Relaxed structures from a DFT study of O2 adsorbed on bare monoclinic ZrO2(-111)

They can include metastable forms and reference structures, such as a clean host or a free molecule. Learned potentials proposed many of the starting structures, and made any amorphous part.

A slab (O74Zr36, net moment 2 μB), relaxed in r2SCAN+rVV10 with the first 36 atoms held:
110
Lattice="11.9703 0 0 -4.9808 11.1149 0 0 0 26" pbc="T T F"
O 8.003 3.232 5
O 2.352 6.937 5
O -3.298 10.642 5
O 10.682 0.442 5.446
O 5.032 4.147 5.446
O -0.619 7.852 5.446
O 4.436 0.532 5.537
O -1.214 4.237 5.537
O 5.106 7.942 5.537
O 8.232 0.659 5.926
Zr 9.528 2.347 5.899
O 2.582 4.364 5.926
Zr 3.877 6.052 5.899
O -3.069 8.069 5.926
Zr -1.773 9.757 5.899
O 1.8 2.027 6.142
O 8.12 5.732 6.142
O 2.47 9.437 6.142
Zr 3.832 2.599 6.155
Zr -1.819 6.304 6.155
Zr 4.501 10.009 6.155
Zr 6.307 0.128 6.431
Zr 0.589 0.353 6.428
Zr 0.657 3.833 6.431
Zr 6.909 4.058 6.428
Zr 6.976 7.538 6.431
Zr 1.258 7.763 6.428
O 5.876 2.143 6.948
O 0.226 5.848 6.948
O 6.546 9.553 6.948
O -0.562 2.257 7.149
O 5.758 5.962 7.149
O 0.108 9.667 7.149
O 8.593 3.098 7.498
O 2.943 6.803 7.498
O -2.708 10.508 7.498
O 3.774 2.956 8.14
O -1.875 6.658 8.139
O 4.445 10.366 8.138
O 6.692 0.216 8.511
O 1.045 3.92 8.511
O 7.363 7.625 8.51
O 0.241 0.303 8.738
O 6.561 4.008 8.737
O 0.91 7.711 8.738
Zr -0.108 5.772 9.049
Zr 6.211 9.478 9.049
Zr 5.538 2.071 9.054
O 4.25 0.472 9.206
O -1.399 4.177 9.204
O 4.92 7.883 9.202
Zr -0.277 2.291 9.29
Zr 6.041 5.995 9.289
Zr 0.391 9.7 9.288
Zr 8.618 3.608 9.517
Zr 2.966 7.314 9.517
Zr -2.684 11.018 9.519
O 9.741 1.721 9.604
O 4.089 5.428 9.605
O -1.563 9.13 9.601
Zr 8.449 0.126 9.755
Zr 2.804 3.829 9.765
Zr -2.852 7.535 9.757
O 1.779 1.892 10.074
O 8.097 5.596 10.071
O 2.447 9.303 10.067
O 7.299 1.979 10.294
O 1.647 5.681 10.299
O -4.005 9.386 10.297
O 4.564 2.942 10.675
O -1.086 6.648 10.67
O 5.234 10.351 10.67
O -0.255 2.799 11.311
O 6.066 6.51 11.309
O 0.412 10.202 11.311
O 8.904 3.643 11.657
O 3.247 7.354 11.655
O -2.402 11.047 11.657
O 8.112 0.051 11.856
O 2.466 3.756 11.871
O -3.188 7.46 11.859
Zr 1.431 1.839 12.379
Zr 7.683 2.066 12.371
Zr 7.751 5.545 12.374
Zr 2.031 5.775 12.377
Zr 2.1 9.252 12.378
Zr -3.618 9.474 12.377
O 6.542 3.871 12.65
O 0.219 0.166 12.665
Zr 4.506 3.295 12.676
Zr -1.144 7.003 12.653
O 0.888 7.577 12.669
Zr 5.177 10.709 12.652
O 5.758 1.531 12.875
Zr -1.188 3.551 12.909
O 0.105 5.241 12.886
Zr 5.127 7.259 12.904
O 6.428 8.945 12.89
Zr -0.52 10.959 12.908
O 9.55 1.662 13.273
O 3.896 5.388 13.273
O -1.75 9.071 13.275
O 3.305 1.738 13.361
O -2.346 5.456 13.364
O 3.977 9.162 13.361
O 0.335 2.664 13.808
O 6.648 6.362 13.808
O 1.006 10.077 13.807
O 5.046 3.461 15.245
O 5.649 4.363 15.772

A slab (O74Zr36, net moment 2 μB), relaxed in r2SCAN+rVV10 with the first 36 atoms held:
110
Lattice="11.9703 0 0 -4.9808 11.1149 0 0 0 26" pbc="T T F"
O 8.003 3.232 5
O 2.352 6.937 5
O -3.298 10.642 5
O 10.682 0.442 5.446
O 5.032 4.147 5.446
O -0.619 7.852 5.446
O 4.436 0.532 5.537
O -1.214 4.237 5.537
O 5.106 7.942 5.537
O 8.232 0.659 5.926
Zr 9.528 2.347 5.899
O 2.582 4.364 5.926
Zr 3.877 6.052 5.899
O -3.069 8.069 5.926
Zr -1.773 9.757 5.899
O 1.8 2.027 6.142
O 8.12 5.732 6.142
O 2.47 9.437 6.142
Zr 3.832 2.599 6.155
Zr -1.819 6.304 6.155
Zr 4.501 10.009 6.155
Zr 6.307 0.128 6.431
Zr 0.589 0.353 6.428
Zr 0.657 3.833 6.431
Zr 6.909 4.058 6.428
Zr 6.976 7.538 6.431
Zr 1.258 7.763 6.428
O 5.876 2.143 6.948
O 0.226 5.848 6.948
O 6.546 9.553 6.948
O -0.562 2.257 7.149
O 5.758 5.962 7.149
O 0.108 9.667 7.149
O 8.593 3.098 7.498
O 2.943 6.803 7.498
O -2.708 10.508 7.498
O 3.775 2.956 8.139
O -1.875 6.663 8.139
O 4.445 10.367 8.136
O 6.692 0.216 8.51
O 1.044 3.921 8.51
O 7.364 7.626 8.511
O 0.241 0.302 8.739
O 6.561 4.008 8.737
O 0.91 7.712 8.737
Zr 5.541 2.068 9.05
Zr -0.11 5.774 9.049
Zr 6.213 9.478 9.05
O 4.249 0.473 9.205
O -1.401 4.178 9.196
O 4.921 7.881 9.2
Zr -0.278 2.291 9.289
Zr 6.043 5.996 9.29
Zr 0.392 9.7 9.289
Zr 8.618 3.611 9.518
Zr 2.968 7.314 9.518
Zr -2.685 11.015 9.521
O 9.742 1.722 9.61
O 4.09 5.426 9.604
O -1.56 9.131 9.606
Zr 8.448 0.126 9.754
Zr 2.799 3.833 9.757
Zr -2.853 7.537 9.761
O 1.78 1.891 10.07
O 8.099 5.598 10.072
O 2.449 9.302 10.067
O 7.297 1.981 10.296
O 1.647 5.684 10.297
O -4.003 9.388 10.301
O 4.566 2.943 10.67
O -1.087 6.645 10.67
O 5.223 10.343 10.662
O -0.246 2.824 11.305
O 6.066 6.506 11.311
O 0.421 10.215 11.308
O 8.904 3.644 11.659
O 3.255 7.348 11.657
O -2.395 11.051 11.665
O 8.113 0.054 11.856
O 2.466 3.757 11.858
O -3.19 7.465 11.863
Zr 1.435 1.843 12.368
Zr 7.686 2.069 12.375
Zr 7.754 5.55 12.381
Zr 2.037 5.772 12.377
Zr 2.105 9.252 12.377
Zr -3.614 9.478 12.389
O 0.207 0.178 12.6
Zr 5.175 10.714 12.641
Zr 4.511 3.3 12.653
O 6.543 3.874 12.667
Zr -1.137 7.007 12.652
O 0.895 7.577 12.658
O 5.761 1.539 12.886
Zr -1.183 3.555 12.908
O 0.116 5.241 12.9
Zr 5.134 7.261 12.908
O 6.428 8.954 12.887
Zr -0.512 10.962 12.907
O 9.554 1.663 13.271
O 3.905 5.369 13.274
O -1.722 9.062 13.256
O 3.31 1.752 13.362
O -2.339 5.457 13.361
O 3.979 9.162 13.361
O 0.334 2.648 13.805
O 6.66 6.378 13.809
O 1.012 10.076 13.806
O -3.79 10.129 15.175
O 7.161 10.573 15.64

A slab (O74Zr36, net moment 2 μB), relaxed in r2SCAN+rVV10 with the first 36 atoms held:
110
Lattice="11.9703 0 0 -4.9808 11.1149 0 0 0 26" pbc="T T F"
O 8.003 3.232 5
O 2.352 6.937 5
O -3.298 10.642 5
O 10.682 0.442 5.446
O 5.032 4.147 5.446
O -0.619 7.852 5.446
O 4.436 0.532 5.537
O -1.214 4.237 5.537
O 5.106 7.942 5.537
O 8.232 0.659 5.926
Zr 9.528 2.347 5.899
O 2.582 4.364 5.926
Zr 3.877 6.052 5.899
O -3.069 8.069 5.926
Zr -1.773 9.757 5.899
O 1.8 2.027 6.142
O 8.12 5.732 6.142
O 2.47 9.437 6.142
Zr 3.832 2.599 6.155
Zr -1.819 6.304 6.155
Zr 4.501 10.009 6.155
Zr 6.307 0.128 6.431
Zr 0.589 0.353 6.428
Zr 0.657 3.833 6.431
Zr 6.909 4.058 6.428
Zr 6.976 7.538 6.431
Zr 1.258 7.763 6.428
O 5.876 2.143 6.948
O 0.226 5.848 6.948
O 6.546 9.553 6.948
O -0.562 2.257 7.149
O 5.758 5.962 7.149
O 0.108 9.667 7.149
O 8.593 3.098 7.498
O 2.943 6.803 7.498
O -2.708 10.508 7.498
O 3.775 2.954 8.139
O -1.876 6.662 8.139
O 4.445 10.365 8.137
O 6.692 0.216 8.51
O 1.043 3.92 8.51
O 7.364 7.626 8.511
O 0.241 0.302 8.739
O 6.561 4.008 8.737
O 0.91 7.712 8.737
Zr 5.541 2.068 9.05
Zr -0.11 5.774 9.049
Zr 6.213 9.478 9.05
O 4.25 0.472 9.207
O -1.4 4.178 9.2
O 4.921 7.881 9.204
Zr -0.278 2.291 9.289
Zr 6.042 5.995 9.29
Zr 0.392 9.7 9.289
Zr 8.618 3.61 9.518
Zr 2.967 7.313 9.518
Zr -2.685 11.015 9.521
O 9.741 1.722 9.607
O 4.088 5.425 9.602
O -1.561 9.131 9.605
Zr 8.448 0.126 9.755
Zr 2.799 3.832 9.757
Zr -2.853 7.537 9.761
O 1.779 1.89 10.071
O 8.099 5.598 10.072
O 2.449 9.301 10.068
O 7.297 1.98 10.296
O 1.646 5.683 10.297
O -4.003 9.388 10.302
O 4.566 2.945 10.67
O -1.087 6.647 10.669
O 5.226 10.35 10.662
O -0.25 2.813 11.307
O 6.062 6.495 11.312
O 0.421 10.212 11.308
O 8.903 3.643 11.658
O 3.254 7.347 11.657
O -2.399 11.049 11.667
O 8.114 0.052 11.857
O 2.465 3.756 11.858
O -3.191 7.463 11.863
Zr 1.434 1.842 12.372
Zr 7.686 2.068 12.376
Zr 7.753 5.547 12.382
Zr 2.036 5.77 12.377
Zr 2.105 9.25 12.378
Zr -3.616 9.475 12.392
O 0.21 0.173 12.626
Zr 5.175 10.71 12.643
Zr 4.51 3.299 12.653
O 6.543 3.872 12.673
Zr -1.138 7.005 12.652
O 0.895 7.575 12.661
O 5.76 1.536 12.883
Zr -1.185 3.553 12.909
O 0.114 5.239 12.894
Zr 5.132 7.258 12.908
O 6.421 8.946 12.866
Zr -0.511 10.962 12.905
O 9.554 1.663 13.272
O 3.903 5.366 13.275
O -1.722 9.059 13.256
O 3.31 1.752 13.362
O -2.339 5.456 13.362
O 3.978 9.161 13.363
O 0.336 2.654 13.806
O 6.66 6.378 13.809
O 1.011 10.076 13.807
O -3.806 10.018 15.172
O -3.091 10.877 15.627

A slab (O74Zr36, net moment 2 μB), relaxed in r2SCAN+rVV10 with the first 36 atoms held:
110
Lattice="11.9703 0 0 -4.9808 11.1149 0 0 0 26" pbc="T T F"
O 8.003 3.232 5
O 2.352 6.937 5
O -3.298 10.642 5
O 10.682 0.442 5.446
O 5.032 4.147 5.446
O -0.619 7.852 5.446
O 4.436 0.532 5.537
O -1.214 4.237 5.537
O 5.106 7.942 5.537
O 8.232 0.659 5.926
Zr 9.528 2.347 5.899
O 2.582 4.364 5.926
Zr 3.877 6.052 5.899
O -3.069 8.069 5.926
Zr -1.773 9.757 5.899
O 1.8 2.027 6.142
O 8.12 5.732 6.142
O 2.47 9.437 6.142
Zr 3.832 2.599 6.155
Zr -1.819 6.304 6.155
Zr 4.501 10.009 6.155
Zr 6.307 0.128 6.431
Zr 0.589 0.353 6.428
Zr 0.657 3.833 6.431
Zr 6.909 4.058 6.428
Zr 6.976 7.538 6.431
Zr 1.258 7.763 6.428
O 5.876 2.143 6.948
O 0.226 5.848 6.948
O 6.546 9.553 6.948
O -0.562 2.257 7.149
O 5.758 5.962 7.149
O 0.108 9.667 7.149
O 8.593 3.098 7.498
O 2.943 6.803 7.498
O -2.708 10.508 7.498
O 3.775 2.955 8.137
O -1.875 6.659 8.139
O 4.444 10.367 8.139
O 6.694 0.216 8.511
O 1.041 3.921 8.51
O 7.363 7.625 8.511
O 0.24 0.302 8.738
O 6.561 4.007 8.738
O 0.911 7.713 8.737
Zr -0.11 5.773 9.05
Zr 6.21 9.478 9.049
Zr 5.543 2.067 9.05
O 4.252 0.471 9.205
O -1.401 4.177 9.207
O 4.92 7.883 9.2
Zr -0.278 2.29 9.289
Zr 6.042 5.995 9.289
Zr 0.392 9.7 9.29
Zr 8.616 3.605 9.521
Zr 2.967 7.315 9.518
Zr -2.683 11.018 9.518
O 9.74 1.721 9.605
O 4.09 5.427 9.607
O -1.562 9.13 9.601
Zr 8.448 0.127 9.761
Zr 2.797 3.831 9.755
Zr -2.852 7.537 9.757
O 1.78 1.891 10.068
O 8.099 5.594 10.071
O 2.449 9.303 10.072
O 7.297 1.978 10.302
O 1.647 5.685 10.296
O -4.004 9.388 10.297
O 4.557 2.94 10.662
O -1.084 6.65 10.67
O 5.233 10.352 10.669
O -0.249 2.802 11.308
O 6.069 6.517 11.308
O 0.412 10.199 11.312
O 8.902 3.639 11.667
O 3.252 7.348 11.658
O -2.396 11.051 11.657
O 8.11 0.053 11.863
O 2.464 3.757 11.857
O -3.186 7.461 11.858
Zr 1.435 1.84 12.378
Zr 7.685 2.066 12.392
Zr 7.753 5.547 12.372
Zr 2.036 5.772 12.376
Zr 2.103 9.252 12.382
Zr -3.615 9.475 12.377
Zr 4.506 3.3 12.643
O 6.53 3.878 12.628
O 0.225 0.165 12.661
Zr -1.14 7.004 12.653
O 0.893 7.577 12.674
Zr 5.182 10.71 12.652
O 5.751 1.536 12.864
Zr -1.181 3.552 12.905
O 0.11 5.241 12.882
Zr 5.135 7.257 12.909
O 6.434 8.944 12.894
Zr -0.518 10.962 12.908
O 9.579 1.649 13.256
O 3.903 5.368 13.272
O -1.747 9.071 13.275
O 3.308 1.751 13.363
O -2.341 5.457 13.362
O 3.98 9.161 13.362
O 0.341 2.666 13.807
O 6.656 6.359 13.806
O 1.009 10.084 13.809
O 7.493 2.599 15.168
O 8.192 3.473 15.62

A slab (O74Zr36), relaxed in r2SCAN+rVV10 with the first 36 atoms held:
110
Lattice="11.9703 0 0 -4.9808 11.1149 0 0 0 26" pbc="T T F"
O 8.003 3.232 5
O 2.352 6.937 5
O -3.298 10.642 5
O 10.682 0.442 5.446
O 5.032 4.147 5.446
O -0.619 7.852 5.446
O 4.436 0.532 5.537
O -1.214 4.237 5.537
O 5.106 7.942 5.537
O 8.232 0.659 5.926
Zr 9.528 2.347 5.899
O 2.582 4.364 5.926
Zr 3.877 6.052 5.899
O -3.069 8.069 5.926
Zr -1.773 9.757 5.899
O 1.8 2.027 6.142
O 8.12 5.732 6.142
O 2.47 9.437 6.142
Zr 3.832 2.599 6.155
Zr -1.819 6.304 6.155
Zr 4.501 10.009 6.155
Zr 6.307 0.128 6.431
Zr 0.589 0.353 6.428
Zr 0.657 3.833 6.431
Zr 6.909 4.058 6.428
Zr 6.976 7.538 6.431
Zr 1.258 7.763 6.428
O 5.876 2.143 6.948
O 0.226 5.848 6.948
O 6.546 9.553 6.948
O -0.562 2.257 7.149
O 5.758 5.962 7.149
O 0.108 9.667 7.149
O 8.593 3.098 7.498
O 2.943 6.803 7.498
O -2.708 10.508 7.498
O 3.78 2.962 8.135
O -1.883 6.665 8.143
O 4.444 10.375 8.13
O 6.687 0.217 8.509
O 1.048 3.916 8.507
O 7.372 7.622 8.516
O 0.238 0.299 8.746
O 6.576 4.027 8.739
O 0.909 7.718 8.737
Zr 5.541 2.07 9.044
Zr -0.107 5.771 9.031
Zr 6.219 9.475 9.053
O 4.253 0.475 9.217
O -1.399 4.172 9.175
O 4.916 7.882 9.171
Zr -0.276 2.285 9.289
Zr 6.045 6.009 9.289
Zr 0.383 9.71 9.308
Zr 8.626 3.623 9.516
Zr 2.966 7.328 9.511
Zr -2.689 10.998 9.533
O 9.745 1.721 9.622
O 4.098 5.434 9.616
O -1.562 9.12 9.583
Zr 8.444 0.127 9.737
Zr 2.802 3.839 9.743
Zr -2.852 7.553 9.799
O 1.794 1.884 10.074
O 8.106 5.618 10.119
O 2.424 9.314 10.081
O 7.293 1.989 10.285
O 1.655 5.69 10.286
O -4.021 9.38 10.314
O 4.577 2.962 10.657
O -1.084 6.606 10.65
O 5.174 10.304 10.651
O -0.228 2.853 11.292
O 6.094 6.58 11.309
O 0.361 10.186 11.359
O 8.915 3.626 11.638
O 3.28 7.348 11.636
O -2.336 10.987 11.654
O 8.095 0.074 11.847
O 2.48 3.769 11.845
O -3.079 7.545 11.955
O 0.137 0.23 12.403
Zr 1.449 1.844 12.352
Zr 7.684 2.088 12.354
Zr 7.76 5.584 12.392
Zr 2.079 5.774 12.359
Zr 2.069 9.272 12.386
Zr -3.704 9.56 12.473
Zr 4.518 3.341 12.629
O 6.558 3.909 12.648
Zr -1.057 6.829 12.633
Zr 5.126 10.738 12.619
O 0.927 7.545 12.667
O 5.754 1.576 12.878
Zr -1.19 3.486 12.91
O 0.167 5.166 12.892
Zr 5.121 7.289 12.901
O 6.39 9.017 12.93
Zr -0.513 11.051 12.983
O 9.544 1.664 13.271
O 3.322 1.81 13.333
O 3.935 5.391 13.261
O 3.952 9.168 13.346
O -2.323 5.368 13.362
O -1.24 8.768 13.599
O 0.338 2.59 13.797
O 6.664 6.414 13.8
O 1.066 10.17 13.819
O -2.662 10.417 14.192
O -2.503 9.001 14.303

A slab (O74Zr36, net moment 2 μB), relaxed in r2SCAN+rVV10 with the first 36 atoms held:
110
Lattice="11.9703 0 0 -4.9808 11.1149 0 0 0 26" pbc="T T F"
O 8 3.23 5
O 2.35 6.94 5
O -3.3 10.64 5
O 10.68 0.44 5.45
O 4.44 0.53 5.54
O -1.21 4.24 5.54
O 5.03 4.15 5.45
O -0.62 7.85 5.45
O 5.11 7.94 5.54
O 8.23 0.66 5.93
Zr 9.53 2.35 5.9
O 2.58 4.36 5.93
Zr 3.88 6.05 5.9
O -3.07 8.07 5.93
Zr -1.77 9.76 5.9
O 1.8 2.03 6.14
O 8.12 5.73 6.14
O 2.47 9.44 6.14
Zr 3.83 2.6 6.16
Zr -1.82 6.3 6.16
Zr 4.5 10.01 6.16
Zr 6.31 0.13 6.43
Zr 0.59 0.35 6.43
Zr 0.66 3.83 6.43
Zr 6.91 4.06 6.43
Zr 6.98 7.54 6.43
Zr 1.26 7.76 6.43
O 5.88 2.14 6.95
O 0.23 5.85 6.95
O 6.55 9.55 6.95
O -0.56 2.26 7.15
O 5.76 5.96 7.15
O 0.11 9.67 7.15
O 8.59 3.1 7.5
O 2.94 6.8 7.5
O -2.71 10.51 7.5
O 3.777 2.955 8.14
O -1.877 6.657 8.143
O 4.447 10.363 8.142
O 6.695 0.215 8.513
O 1.043 3.92 8.512
O 7.366 7.623 8.514
O 0.24 0.301 8.74
O 6.561 4.007 8.741
O 0.911 7.713 8.741
Zr 5.544 2.066 9.051
Zr -0.11 5.775 9.054
Zr 6.214 9.475 9.052
O 4.25 0.473 9.203
O -1.399 4.176 9.207
O 4.921 7.882 9.204
Zr -0.277 2.291 9.29
Zr 6.044 5.996 9.29
Zr 0.392 9.7 9.289
Zr 8.618 3.608 9.521
Zr 2.968 7.313 9.519
Zr -2.683 11.019 9.519
O 9.739 1.72 9.602
O 4.091 5.426 9.605
O -1.561 9.132 9.606
Zr 8.45 0.125 9.76
Zr 2.799 3.831 9.758
Zr -2.846 7.533 9.768
O 1.778 1.893 10.069
O 8.099 5.596 10.077
O 2.449 9.301 10.073
O 7.297 1.976 10.3
O 1.649 5.683 10.296
O -4.002 9.386 10.301
O 4.565 2.94 10.672
O -1.086 6.646 10.677
O 5.235 10.351 10.672
O -0.257 2.792 11.313
O 6.066 6.505 11.312
O 0.417 10.216 11.31
O 8.9 3.637 11.659
O 3.255 7.347 11.658
O -2.402 11.059 11.657
O 8.114 0.05 11.861
O 2.463 3.755 11.859
O -3.183 7.461 11.873
Zr 1.431 1.842 12.38
Zr 7.684 2.064 12.38
Zr 7.751 5.544 12.381
Zr 2.033 5.77 12.373
Zr 2.101 9.25 12.375
Zr -3.619 9.48 12.379
O 0.892 7.577 12.647
O 0.22 0.167 12.671
Zr 4.509 3.299 12.654
O 6.54 3.871 12.666
Zr -1.144 7.001 12.678
Zr 5.177 10.708 12.655
O 5.76 1.535 12.894
Zr -1.189 3.549 12.91
O 0.109 5.236 12.878
Zr 5.133 7.256 12.911
O 6.426 8.945 12.89
Zr -0.522 10.964 12.905
O 9.552 1.66 13.277
O 3.901 5.366 13.274
O -1.753 9.093 13.274
O 3.309 1.752 13.363
O -2.345 5.442 13.361
O 3.975 9.16 13.365
O 0.337 2.666 13.809
O 6.656 6.368 13.81
O 0.999 10.065 13.809
O -0.595 7.163 15.243
O -0.017 8.08 15.772
